Relaxed structures: amorphous Sn70Si21Ga9 oxide

A learned potential made each cell by melting and quenching, and DFT then relaxed it at 0 K.

A cell of the glass, with its volume free (Ga4O68Si7Sn24), relaxed in r2SCAN+rVV10:
103
Lattice="11.1154 0 0 0 11.1154 0 0 0 11.1154" pbc="T T T"
O 9.609 9.62 0.015
O 3.511 5.452 0.199
O 7.005 9.476 0.43
O 7.705 2.437 0.595
Sn 10.528 7.791 0.589
O 3.281 9.556 0.56
O 3.469 1.784 0.683
O 9.634 4.51 0.917
Ga 10.759 10.838 0.853
O 1.091 2.613 0.981
O 5.527 3.854 1.209
O 0.99 6.565 1.236
Sn 7.594 4.433 1.253
Sn 0.589 4.552 1.365
O 10.013 1.13 1.589
Sn 7.16 7.85 1.581
O 0.354 9.288 1.696
O 9.006 7.328 1.799
Sn 4.396 5.396 2.01
O 6.526 5.979 2.038
Sn 2.228 9.388 2.314
Sn 2.478 2.028 2.416
O 3.978 7.287 2.52
Sn 8.435 1.565 2.609
O 2.721 4.147 2.555
O 1.777 0.219 2.937
O 7.679 3.495 3.049
O 7.156 0.231 3.118
O 0.04 4.255 3.194
O 6.262 8.545 3.207
O 3.731 9.571 3.532
Si 4.705 8.273 3.663
O 3.899 2.084 3.898
O 4.842 4.737 3.99
O 10.863 6.725 4.004
O 9.099 9.393 4.011
O 9.266 1.751 4.378
Si 0.262 5.278 4.429
O 1.116 9.213 4.399
O 1.455 2.431 4.584
Sn 3.046 3.86 4.691
Sn 6.58 3.992 4.668
Sn 7.492 10.243 4.797
Ga 1.667 10.935 4.856
O 1.765 5.317 5.041
Sn 10.466 8.384 4.959
O 4.631 7.515 5.086
O 5.553 10.256 5.145
O 7.302 5.844 5.182
O 6.173 2.111 5.307
Sn 10.749 2.346 5.408
Sn 4.641 0.818 5.457
O 10.392 4.443 5.499
O 2.922 0.246 6.044
O 0.264 0.401 6.024
Sn 6.135 7.129 6.241
O 7.386 8.635 6.221
O 8.067 0.153 6.432
O 7.621 3.729 6.419
O 9.722 7.092 6.448
O 3.945 3.664 6.455
Sn 8.908 5.281 6.667
O 10.124 9.418 6.779
Sn 7.328 1.81 7.061
O 9.764 2.311 7.157
Si 11.11 10.564 7.371
O 5.327 0.97 7.543
Ga 8.717 8.332 7.544
O 5.051 6.361 7.749
O 7.63 6.537 7.856
O 1.313 9.869 7.94
Sn 3.686 4.667 8.105
O 9.909 4.632 8.196
O 10.34 0.266 8.539
O 2.202 5.821 8.452
Si 10.449 1.902 8.574
O 0.871 2.303 8.706
O 7.429 2.524 8.894
Si 4.85 0.365 9.02
O 8.041 8.99 9.075
O 3.195 0.34 9.299
O 5.34 4.384 9.293
O 5.33 9.969 9.284
Sn 6.366 6.104 9.361
O 3.197 3.167 9.494
O 3.372 8.049 9.609
Sn 2.118 9.685 9.742
O 9.687 2.405 9.945
Sn 9.783 5.024 10.05
O 5.523 1.328 10.142
O 9.641 6.961 10.14
O 8.072 0.311 10.178
Si 8.115 1.896 10.212
Sn 1.939 1.822 10.306
Sn 2.077 6.485 10.326
O 0.895 8.165 10.288
O 7.677 5.026 10.432
Si 8.139 9.846 10.408
O 0.687 4.832 10.468
Ga 4.779 8.824 10.598
Sn 4.763 3.017 10.732
O 1.056 0.05 10.801
O 5.866 7.309 10.877

A cell of the glass, with its volume free (Ga2O65Si7Sn24), relaxed in r2SCAN+rVV10:
98
Lattice="10.8458 0 0 0 10.8458 0 0 0 10.8458" pbc="T T T"
O 6.556 9.986 0.026
O 0.565 3.354 0.066
O 8.56 4.311 0.062
O 2.796 8.396 0.056
O 3.794 2.809 0.216
Sn 7.125 5.96 0.155
Sn 3.264 1.049 0.544
O 5.475 7.316 0.608
O 8.016 7.82 0.579
O 9.03 10.718 0.842
O 5.63 4.701 1.045
Sn 1.206 7.568 1.066
Sn 9.912 3.324 1.333
O 4.308 10.32 1.358
O 10.152 7.235 1.502
Sn 4.164 6.195 1.676
Sn 7.757 9.502 1.696
O 2.154 6.089 2.107
O 7.527 5.765 2.304
O 2.409 0.888 2.504
O 8.288 3.156 2.626
O 1.513 8.864 2.659
O 10.835 2.137 2.761
O 5.518 2.235 2.761
Sn 6.384 4.037 2.847
O 10.312 4.783 2.787
O 7.076 0.022 2.883
Sn 3.319 9.772 2.965
Sn 9.163 6.594 3.118
O 4.2 7.87 3.087
O 2.216 3.445 3.273
Si 1.49 1.988 3.373
O 4.743 5.234 3.404
O 8.298 8.464 3.545
Si 5.961 0.913 3.579
Sn 1.378 5.16 3.79
O 4.712 10.765 3.978
O 0.058 6.848 4.137
Sn 9.223 3.735 4.39
Sn 1.292 8.249 4.633
O 6.505 7.062 4.745
O 6.998 3.798 4.854
O 2.467 6.566 4.865
Sn 4.568 6.686 4.863
O 2.65 9.671 4.885
O 1.486 1.524 5.013
O 9.195 1.884 4.981
Si 7.396 8.35 4.998
O 6.328 1.325 5.114
O 8.838 5.637 5.051
O 0.244 4.199 5.225
O 6.642 9.635 5.494
O 0.331 9.53 5.819
Ga 4.925 10.068 5.786
Si 6.509 2.672 5.948
O 2.911 4.038 5.999
O 8.509 8.041 6.213
O 4.309 8.223 6.235
Si 9.068 1.556 6.538
Sn 1.276 3.079 6.501
O 4.939 5.604 6.487
Sn 2.015 10.838 6.579
O 3.953 0.344 6.737
O 5.263 3.068 6.841
O 8.732 0.049 6.882
Si 4.184 4.274 6.97
O 7.689 2.346 7.061
Sn 8.864 6.251 7.149
O 10.395 2.156 7.244
Sn 9.846 9.366 7.339
O 8.861 4.406 7.667
Si 3.656 7.942 7.732
O 1.987 1.702 7.814
O 2.48 9.116 7.832
O 2.74 6.628 7.888
O 10.324 7.458 7.955
O 0.464 10.545 8.207
O 0.914 4.056 8.329
O 3.69 4.181 8.532
O 4.853 8.176 8.78
Sn 7.926 3.386 9.147
O 8.805 9.411 9.101
O 8.21 6.554 9.241
Sn 0.526 2.15 9.27
Sn 2.054 5.399 9.273
O 6.337 4.664 9.451
Sn 1.764 9.815 9.621
O 6.84 1.783 9.688
O 9.403 1.887 9.664
O 3.676 10.647 9.782
Sn 8.085 0.264 9.984
Sn 9.638 7.704 10.082
Ga 4.703 4.076 10.167
O 0.644 6.403 10.278
Sn 4.796 9.064 10.547
O 1.405 0.772 10.562
O 0.266 8.961 10.648
O 3.489 5.51 10.687

A cell of the glass, with its volume free (Ga4O66Si7Sn23), relaxed in r2SCAN+rVV10:
100
Lattice="10.8671 0 0 0 10.8671 0 0 0 10.8671" pbc="T T T"
O 5.546 2.188 0.155
Si 8.049 10.344 0.472
Sn 4.318 6.877 0.645
Si 2.232 0.738 0.685
Sn 3.458 3.862 1.013
O 1.423 4.579 1.053
O 9.538 10.465 1.103
O 6.956 0.054 1.442
O 2.72 2.096 1.516
O 3.791 8.527 1.511
O 0.798 8.603 1.48
Sn 6.103 1.732 2.002
O 8.936 7.628 1.974
O 6.381 6.062 2.102
O 2.071 10.794 2.108
O 3.841 5.641 2.284
O 5.033 3.532 2.366
Sn 9.949 9.156 2.546
O 7.617 2.723 2.783
Sn 0.483 4.634 2.83
Sn 2.365 8.88 2.817
O 4.804 0.654 2.913
O 10.325 2.866 2.867
Si 5.304 5.086 2.864
Ga 7.99 6.469 2.927
O 9.146 4.989 2.997
O 0.932 6.548 3.212
Si 8.886 3.39 3.417
Sn 3.052 1.131 3.564
O 2.044 3.715 3.634
O 8.502 9.983 3.678
O 0.505 9.41 3.903
O 3.267 7.658 4.188
O 5.782 5.098 4.379
O 3.039 10.116 4.425
O 1.386 1.366 4.718
O 8.202 6.725 4.841
O 6.846 1.049 4.899
Sn 1.789 6.547 5.013
Si 8.012 10.771 4.975
O 3.866 2.239 5.067
O 8.803 3.543 5.107
Ga 0.342 10.793 5.167
O 9.412 0.75 5.429
O 0.289 5.192 5.372
Sn 2.089 3.26 5.571
O 3.083 5.156 5.576
Sn 3.882 8.996 5.841
O 5.437 7.623 5.871
Sn 9.303 5.405 5.982
Sn 5.008 5.558 6.112
O 7.58 9.714 6.117
Sn 5.501 1.72 6.254
Sn 7.409 7.815 6.442
O 2.226 7.815 6.492
O 0.172 9.7 6.582
O 4.614 10.804 6.638
O 0.299 2.789 6.677
O 5.268 3.673 6.747
Sn 9.234 2.23 6.823
O 6.918 5.791 7.095
O 9.282 7.074 7.202
O 7.396 1.729 7.507
O 2.686 3.194 7.48
O 8.816 4.202 7.628
O 3.967 8.85 7.946
O 4.247 5.836 8.01
O 2.021 0.589 8.151
O 1.371 5.807 8.19
Ga 1.249 2.333 8.285
O 10.243 1.107 8.422
Si 7.49 4.911 8.41
Sn 2.771 7.243 8.391
O 7.313 8.299 8.424
Sn 0.441 10.173 8.414
O 4.895 1.796 8.454
Sn 4.315 3.867 8.668
Sn 3.95 10.804 8.681
O 6.398 3.892 9.004
O 1.73 8.854 9.248
Sn 9.082 7.418 9.252
O 5.816 10.355 9.385
Sn 6.799 1.849 9.527
O 0.176 3.282 9.53
O 7.977 5.858 9.605
O 10.111 9.056 9.621
Si 6.351 8.851 9.651
O 2.758 3.521 9.941
O 8.25 0.403 9.991
Sn 1.103 5.009 9.966
O 5.258 7.761 10.035
O 10.599 6.532 10.346
Sn 9.914 1.734 10.391
O 8.375 2.904 10.437
O 2.474 6.742 10.461
O 3.315 0.142 10.559
O 4.616 5.036 10.713
Ga 0.877 8.004 10.665
O 0.799 0.861 10.756
O 7.562 8.866 10.79

A cell of the glass, with its volume free (Ga2O67Si8Sn24), relaxed in r2SCAN+rVV10:
101
Lattice="10.9408 0 0 0 10.9408 0 0 0 10.9408" pbc="T T T"
O 0.423 8.301 0.226
O 7.975 6.365 0.318
Si 3.44 6.756 0.464
O 5.011 6.323 0.604
Sn 8.791 0.384 0.749
O 1.35 2.369 0.657
O 3.319 8.364 0.725
O 10.036 4.781 0.843
Sn 3.373 2.213 0.909
O 6.476 8.751 1.044
O 4.356 0.251 1.174
Sn 10.501 2.972 1.35
O 4.511 3.553 1.702
O 2.676 5.988 1.692
Si 10.785 8.739 1.66
O 10.444 10.36 1.796
O 9.517 7.888 2.172
O 9.21 1.686 2.304
Si 6.926 9.077 2.534
O 7.917 10.377 2.451
O 1.154 8.538 2.718
O 2.896 1.64 2.868
O 0.571 3.395 3.038
Sn 4.464 4.933 3.05
Sn 4.309 0.213 3.186
O 6.425 5.109 3.156
Sn 2.013 6.754 3.419
O 5.575 9.533 3.426
O 5.852 1.394 3.637
Sn 9.492 0.125 3.707
O 0.032 6.224 3.694
O 4.135 6.982 3.699
O 7.34 7.979 3.709
Ga 1.498 2.028 3.978
O 2.521 4.878 4.032
Sn 9.243 7.318 4.104
O 0.487 0.47 4.199
O 3.093 10.087 4.253
Sn 10.595 4.445 4.542
O 8.721 5.296 4.5
O 10.042 9.207 4.533
Sn 1.212 9.531 4.584
O 9.884 2.647 4.836
Sn 5.355 8.086 4.888
Si 6.629 1.256 5.038
O 4.74 4.115 4.985
Sn 6.761 4.648 5.037
O 8.11 0.533 5.078
O 1.797 7.66 5.187
O 7.189 2.741 5.615
O 1.985 2.453 5.683
O 6.121 6.437 5.736
Sn 2.892 4.308 5.953
O 5.633 0.527 6.053
O 0.786 5.026 6.13
O 4.103 8.731 6.406
O 9.036 6.964 6.467
O 6.556 8.862 6.516
Sn 9.081 2.29 6.589
O 1.293 9.679 6.581
O 10.182 0.77 6.994
Sn 2.488 7.826 7.127
O 3.331 5.969 7.169
Sn 1.174 0.583 7.295
O 7.325 4.915 7.354
Sn 7.146 7.053 7.354
O 3.281 0.353 7.499
O 3.9 3.578 7.534
O 9.727 3.906 7.498
Sn 10.362 5.776 7.527
Sn 5.14 10.172 7.457
O 0.798 7.18 7.957
O 9.788 9.054 8.165
O 7.652 2.334 8.253
O 7.622 10.728 8.445
O 1.467 2.207 8.485
Sn 3.568 1.971 8.64
Si 7.313 3.947 8.684
O 5.407 1.025 8.779
O 5.686 6.576 8.811
Sn 4.255 5.052 8.965
O 7.598 8.125 9.049
O 2.498 8.841 8.983
Si 8.523 9.482 9.019
Si 6.975 1.106 9.173
O 0.618 10.741 9.195
O 5.856 3.889 9.317
Sn 0.46 8.726 9.268
O 5.191 9.37 9.346
O 9.916 6.19 9.435
O 8.359 4.183 9.867
O 2.958 6.179 9.966
Ga 0.826 1.395 10.074
O 3.518 3.306 10.116
O 2.851 0.756 10.258
O 8.925 9.744 10.55
Sn 3.672 9.878 10.495
Si 9.092 5.42 10.615
Sn 6.434 7.341 10.596
O 7.228 1.179 10.742
O 10.008 1.733 10.708

A cell of the glass, with its volume free (Ga4O68Si7Sn24), relaxed in r2SCAN+rVV10:
103
Lattice="11.0224 0 0 0 11.0224 0 0 0 11.0224" pbc="T T T"
O 3.881 0.25 0.013
O 8.375 4.087 0.086
Sn 2.194 5.444 0.169
Sn 9.9 8.456 0.391
O 7.194 0.171 0.52
O 10.03 10.481 0.469
O 5.503 2.117 0.681
O 3.85 4.334 0.707
O 9.169 6.751 1.05
O 2.857 6.963 1.104
Sn 7.562 5.654 1.293
O 2 9.903 1.258
O 8.809 2.013 1.449
Sn 10.081 3.566 1.361
O 0.574 4.959 1.439
Sn 5.426 0.141 1.51
O 5.679 9.211 1.517
O 2.581 2.172 1.671
O 5.583 6.207 1.657
Sn 8.691 0.068 1.948
O 0.204 7.766 1.868
Sn 2.053 8.274 2.315
O 8.776 9.113 2.277
O 6.78 4.044 2.396
Sn 4.74 4.533 2.531
O 9.136 4.846 2.655
Ga 10.557 6.162 2.731
Sn 5.615 7.832 2.834
O 4.083 0.306 2.942
Si 3.367 1.755 3.037
O 7.03 0.405 3.143
O 11.012 2.844 3.127
O 7.438 7.108 3.194
O 4.637 2.739 3.337
O 3.746 7.771 3.307
O 9.949 0.343 3.496
Si 8.525 8.253 3.635
O 3.126 4.92 3.86
Si 10.176 1.81 4.089
O 9.797 7.405 4.114
O 2.309 1.976 4.256
O 8.657 2.433 4.277
Sn 1.463 3.817 4.325
Sn 7.414 4.089 4.337
O 1.571 7.755 4.32
O 5.639 5.152 4.439
O 0.323 5.43 4.397
O 2.814 9.987 4.698
O 7.848 9.184 4.784
Sn 7.349 0.944 5.04
O 5.525 8.151 4.998
Sn 3.366 8.15 5.249
O 10.922 1.78 5.522
O 8.474 5.257 5.45
O 5.824 10.683 5.599
Sn 0.133 7.492 5.665
O 6.625 2.663 5.762
Sn 4.127 4.868 5.753
Si 6.522 9.183 5.761
O 10.63 9.39 5.768
Sn 3.655 10.975 6.106
O 2.291 3.941 6.246
O 8.636 0.351 6.481
O 4.131 1.796 6.506
O 3.605 6.623 6.468
Sn 10.856 0.079 6.605
O 1.849 0.507 7.029
Si 8.754 5.523 7.001
O 3.864 9.198 7.024
O 10.154 6.413 7.091
O 1.342 7.665 7.343
O 6.984 9.037 7.299
O 5.032 4.302 7.367
Sn 2.4 2.387 7.547
O 7.54 6.341 7.729
Sn 5.691 2.489 7.756
O 8.835 4.209 7.942
O 0.565 2.689 8.224
O 6.331 0.697 8.27
Sn 8.095 10.772 8.429
Sn 3.152 7.872 8.454
O 10.254 10.744 8.462
Ga 0.351 6.685 8.721
O 3.842 2.303 8.969
Sn 6.808 7.735 8.963
O 4.922 7.467 9.159
Ga 7.776 4.74 9.345
O 6.582 3.294 9.408
O 2.174 6.329 9.368
Si 0.44 3.562 9.575
O 10.886 5.051 9.559
O 8.74 1.266 9.657
O 10.723 8.022 9.741
O 8.008 9.145 9.706
O 2.611 9.286 9.705
Ga 10.598 0.663 10.106
O 1.973 3.669 10.193
O 1.443 0.595 10.283
O 7.177 6.213 10.313
O 10.717 2.619 10.693
Si 2.45 10.429 10.802
Sn 7.401 2.139 10.903
Sn 3.553 2.371 10.966

A cell of the glass, with its volume free (Ga2O65Si7Sn24), relaxed in r2SCAN+rVV10:
98
Lattice="11.0423 0 0 0 11.0423 0 0 0 11.0423" pbc="T T T"
O 7.514 2.009 0.15
O 1.207 9.645 0.582
O 2.243 2.972 0.731
Sn 2.334 7.999 0.67
O 4.21 8.534 0.761
Sn 0.197 5.512 0.907
Sn 10.263 9.327 1.028
O 9.289 5.605 1.154
O 8.554 10.354 1.395
Sn 6.051 2.035 1.455
O 5.6 0.067 1.636
O 0.834 7.365 1.918
O 1.039 4.586 2.536
O 4.079 1.773 2.615
Sn 2.676 3.243 2.598
Si 8.724 6.011 2.628
O 8.815 1.725 2.838
O 7.103 6.067 2.756
O 6.491 3.345 2.885
O 10.755 9.784 2.908
Si 4.724 0.261 3.005
O 9.457 7.409 2.999
O 3.63 10.149 3.229
O 3.782 4.804 3.351
O 9.375 4.736 3.52
Sn 9.077 10.952 3.524
O 1.258 2.433 3.814
Sn 0.171 7.952 3.821
Sn 5.765 5.114 3.878
Sn 8.254 3.124 4.141
O 7.887 9.57 4.073
O 5.781 0.474 4.18
O 2.315 8.055 4.178
Sn 0.231 4.246 4.453
Si 3.041 9.5 4.611
O 0.695 6.198 4.718
Ga 1.1 1.037 4.972
O 4.756 6.508 5.044
O 10.429 0.334 5.056
Sn 2.744 6.152 5.093
O 1.844 10.449 5.075
O 6.991 4.338 5.24
O 8.411 6.679 5.439
O 7.894 1.596 5.489
O 4.137 2.323 5.48
O 9.91 3.209 5.465
Ga 8.289 8.507 5.471
O 10.425 8.544 5.535
O 2.047 4.342 5.641
O 4.15 9.263 5.712
Sn 5.859 1.454 5.892
O 6.683 8.47 6.536
O 1.514 1.92 6.629
Sn 4.883 7.781 6.805
O 8.595 9.883 6.837
Sn 10.555 10.094 6.751
O 2.929 7.1 6.947
Sn 3.143 3.124 6.981
Sn 7.958 5.83 7.101
Sn 8.724 2.439 7.249
O 6.564 2.741 7.321
O 4.257 4.684 7.29
O 5.718 0.178 7.351
O 10.118 0.953 7.546
O 1.157 10.826 7.717
O 6.087 6.251 7.752
O 8.715 4.282 7.933
Si 0.564 1.53 7.953
Sn 6.934 9.866 8.013
O 10.914 3.078 8.122
O 0.652 5.718 8.302
O 8.787 7.084 8.418
O 4.057 2.015 8.481
O 10.733 8.951 8.546
Si 5.112 5.184 8.581
O 5.192 8.807 8.647
O 7.971 1.251 8.833
Sn 2.314 6.612 8.85
O 2.188 3.75 8.927
Si 0.578 4.236 9.004
Sn 6.077 2.16 9.197
Si 9.439 8.228 9.282
O 4.124 6.154 9.441
O 1.14 1.38 9.507
O 5.945 4.175 9.479
O 8.231 9.375 9.545
O 2.359 8.505 9.583
Sn 1.147 10.269 9.668
O 6.227 10.91 9.968
Sn 2.954 2.11 10.178
O 3.092 11.032 10.245
Sn 4.624 9.774 10.316
O 11.006 4.241 10.477
Sn 8.317 0.244 10.615
O 10.309 10.808 10.573
O 10.021 7.841 10.771
O 4.871 2.252 10.912
O 1.832 6.233 10.906
